Relaxed structures from a DFT study of the etch step *NH2 + *NH → *N + NH3(g) (NH3 forming from NH2 and a neighbouring NH; once the site has reacted with 3 HCl) on bare TiN(100)

They can include metastable forms and reference structures, such as a clean host or a free molecule. Learned potentials proposed many of the starting structures, and made any amorphous part.

A slab (Cl3N51Ti52), relaxed in r2SCAN+rVV10 with the first 52 atoms held:
106
Lattice="10.77 0 0 0 10.77 0 0 0 22.5" pbc="T T F"
N 0 0 6
Ti 2.071 0.414 6
N 4.142 0.828 6
Ti 6.213 1.243 6
N 8.285 1.657 6
Ti 10.356 2.071 6
N 1.657 2.485 6
Ti 3.728 2.9 6
N 5.799 3.314 6
Ti 7.87 3.728 6
N 9.941 4.142 6
Ti 1.243 4.557 6
N 3.314 4.971 6
Ti 5.385 5.385 6
N 7.456 5.799 6
Ti 9.527 6.213 6
N 0.828 6.628 6
Ti 2.9 7.042 6
N 4.971 7.456 6
Ti 7.042 7.87 6
N 9.113 8.285 6
Ti 0.414 8.699 6
N 2.485 9.113 6
Ti 4.557 9.527 6
N 6.628 9.941 6
Ti 8.699 10.356 6
Ti 0 0 8.112
N 2.071 0.414 8.112
Ti 4.142 0.828 8.112
N 6.213 1.243 8.112
Ti 8.285 1.657 8.112
N 10.356 2.071 8.112
Ti 1.657 2.485 8.112
N 3.728 2.9 8.112
Ti 5.799 3.314 8.112
N 7.87 3.728 8.112
Ti 9.941 4.142 8.112
N 1.243 4.557 8.112
Ti 3.314 4.971 8.112
N 5.385 5.385 8.112
Ti 7.456 5.799 8.112
N 9.527 6.213 8.112
Ti 0.828 6.628 8.112
N 2.9 7.042 8.112
Ti 4.971 7.456 8.112
N 7.042 7.87 8.112
Ti 9.113 8.285 8.112
N 0.414 8.699 8.112
Ti 2.485 9.113 8.112
N 4.557 9.527 8.112
Ti 6.628 9.941 8.112
N 8.699 10.356 8.112
Ti 0.412 8.697 10.139
Ti 2.083 0.402 10.242
Ti 6.188 1.245 10.214
N 8.281 1.654 10.244
Ti 10.356 2.086 10.21
N 1.657 2.486 10.247
Ti 3.729 2.873 10.214
N 5.803 3.314 10.239
Ti 7.894 3.732 10.216
Ti 1.221 4.56 10.209
N 3.311 4.968 10.243
Ti 5.39 5.374 10.214
N 7.46 5.798 10.243
Ti 9.542 6.207 10.24
Ti 2.885 7.055 10.243
N 4.973 7.459 10.242
Ti 7.05 7.868 10.212
Ti 4.544 9.556 10.209
N 6.626 9.942 10.242
Ti 8.709 10.353 10.238
N 0.003 0.002 10.257
N 4.137 0.829 10.27
N 9.944 4.141 10.27
N 0.829 6.632 10.258
N 9.115 8.283 10.257
N 2.482 9.112 10.257
Ti 8.275 1.655 12.234
Ti 1.671 2.487 12.243
Ti 5.791 3.308 12.234
Ti 3.336 4.983 12.226
Ti 7.465 5.777 12.239
Ti 4.975 7.432 12.228
Ti 6.621 9.964 12.235
Ti 10.742 0.093 12.274
N 6.223 1.251 12.332
N 10.359 2.043 12.328
N 3.725 2.92 12.336
N 7.854 3.719 12.332
N 1.257 4.57 12.325
Ti 0.853 6.518 12.284
Ti 9.006 8.269 12.279
Ti 2.596 9.138 12.283
N 4.551 9.514 12.324
N 2.044 0.396 12.359
N 5.392 5.382 12.376
N 9.538 6.239 12.36
N 2.887 7.054 12.401
N 7.049 7.872 12.366
N 8.707 10.347 12.397
Ti 4.136 0.854 12.473
Ti 9.921 4.139 12.466
Cl 0.393 8.709 13.868
Cl 4.173 0.815 14.796
Cl 9.95 4.108 14.79
